Relaxed structures: PbTiO3/CaHf0.5Sn0.5O3 on NdScO3(001)

Each layer is strained to the substrate's lattice, and an alloy is one ordered cell. In a superlattice, the layers' middles were held while the interfaces relaxed.

A superlattice of the two layers (Ca11Hf6O72Pb13Sn5Ti13), relaxed in r2SCAN:
120
Lattice="5.683 0 0 0 5.683 0 -0.0514 0 46.8111" pbc="T T T"
Ti 2.779 2.746 0.131
Hf 5.675 5.601 0.092
O 4.052 1.336 0.4
O 4.374 4.102 0.423
Ca 2.857 5.412 1.937
O 0.532 0.207 2.037
Ca 5.622 2.592 1.953
O 2.328 2.994 1.968
O 3.963 1.126 3.54
O 4.534 3.974 3.546
Hf 2.839 2.829 3.967
Sn 5.653 5.678 3.974
O 1.136 1.672 4.376
O 1.664 4.51 4.363
Ca 2.759 0.254 5.924
O 3.416 2.627 5.935
Ca 0.048 3.096 5.907
O 5.075 5.463 5.916
O 1.141 1.684 7.462
O 1.676 4.526 7.475
Hf 5.664 0 7.884
Sn 2.823 2.841 7.884
O 3.97 1.157 8.293
O 4.505 3.999 8.307
O 2.24 3.048 9.844
Ca 2.877 5.425 9.842
O 0.555 0.207 9.867
Ca 5.601 2.584 9.868
O 3.973 1.157 11.404
O 4.508 3.999 11.417
Sn 5.655 0 11.826
Hf 2.813 2.841 11.826
O 1.119 1.684 12.235
O 1.654 4.526 12.249
Ca 2.75 0.258 13.81
O 3.387 2.635 13.809
Ca 0.026 3.099 13.785
O 5.072 5.476 13.786
O 1.122 1.68 15.317
O 1.652 4.524 15.369
Hf 5.637 0.011 15.761
Sn 2.801 2.835 15.758
O 3.937 1.15 16.169
O 4.479 4.001 16.198
O 0.518 0.252 17.73
O 2.221 3.01 17.71
Ca 2.841 5.401 17.728
Ca 5.568 2.615 17.777
O 3.956 1.183 19.314
O 4.447 4.039 19.329
Sn 5.634 0.012 19.676
Hf 2.746 2.81 19.689
O 1.652 4.571 19.908
O 1.006 1.77 20.1
O 3.194 2.924 21.723
O 5.413 5.485 21.707
Pb 2.683 5.659 21.741
Ca 5.547 2.981 21.858
O 1.389 1.509 23.392
O 1.47 4.271 23.458
Ti 5.469 0.025 23.605
Ti 2.666 2.834 23.574
O 4.308 1.451 23.685
O 4.324 4.267 23.801
O 0.199 0.035 25.548
O 2.809 2.822 25.544
Pb 5.354 2.853 25.552
Pb 2.559 5.627 25.596
O 4.293 1.427 27.414
O 4.308 4.266 27.383
Ti 5.474 0.013 27.466
Ti 2.64 2.824 27.482
O 1.481 4.276 27.549
O 1.46 1.418 27.591
O 3.001 2.856 29.418
Pb 5.473 2.856 29.425
Pb 2.577 5.673 29.442
O 5.6 5.668 29.412
O 1.369 1.421 31.22
O 1.37 4.263 31.22
Ti 5.632 0 31.347
Ti 2.79 2.841 31.347
O 4.21 1.42 31.473
O 4.211 4.262 31.473
O 0.108 0 33.28
Pb 2.822 0 33.28
O 2.63 2.841 33.28
Pb 5.6 2.842 33.28
O 4.21 1.42 35.087
O 4.211 4.262 35.087
Ti 5.632 0 35.213
Ti 2.79 2.841 35.213
O 1.369 1.421 35.339
O 1.37 4.263 35.339
Pb 2.758 0 37.146
O 5.472 0 37.146
Pb -0.02 2.841 37.146
O 2.95 2.842 37.146
O 1.369 1.513 38.963
O 1.369 4.356 38.963
Ti 2.811 2.693 39.083
Ti 5.612 5.537 39.069
O 4.208 1.485 39.176
O 4.216 4.329 39.175
O 0.097 0.136 41.009
Pb -0.014 2.568 40.997
O 2.647 2.981 41.014
Pb 2.753 5.397 41.001
O 4.227 1.518 42.823
O 4.208 4.352 42.833
Ti 5.602 5.532 42.932
Ti 2.817 2.682 42.98
O 1.366 1.541 43.051
O 1.373 4.377 43.064
O 5.452 0.156 44.847
Pb -0.034 2.63 44.817
Pb 2.746 5.421 44.844
O 2.985 2.958 44.903
O 1.202 1.688 46.692
O 1.602 4.46 46.699
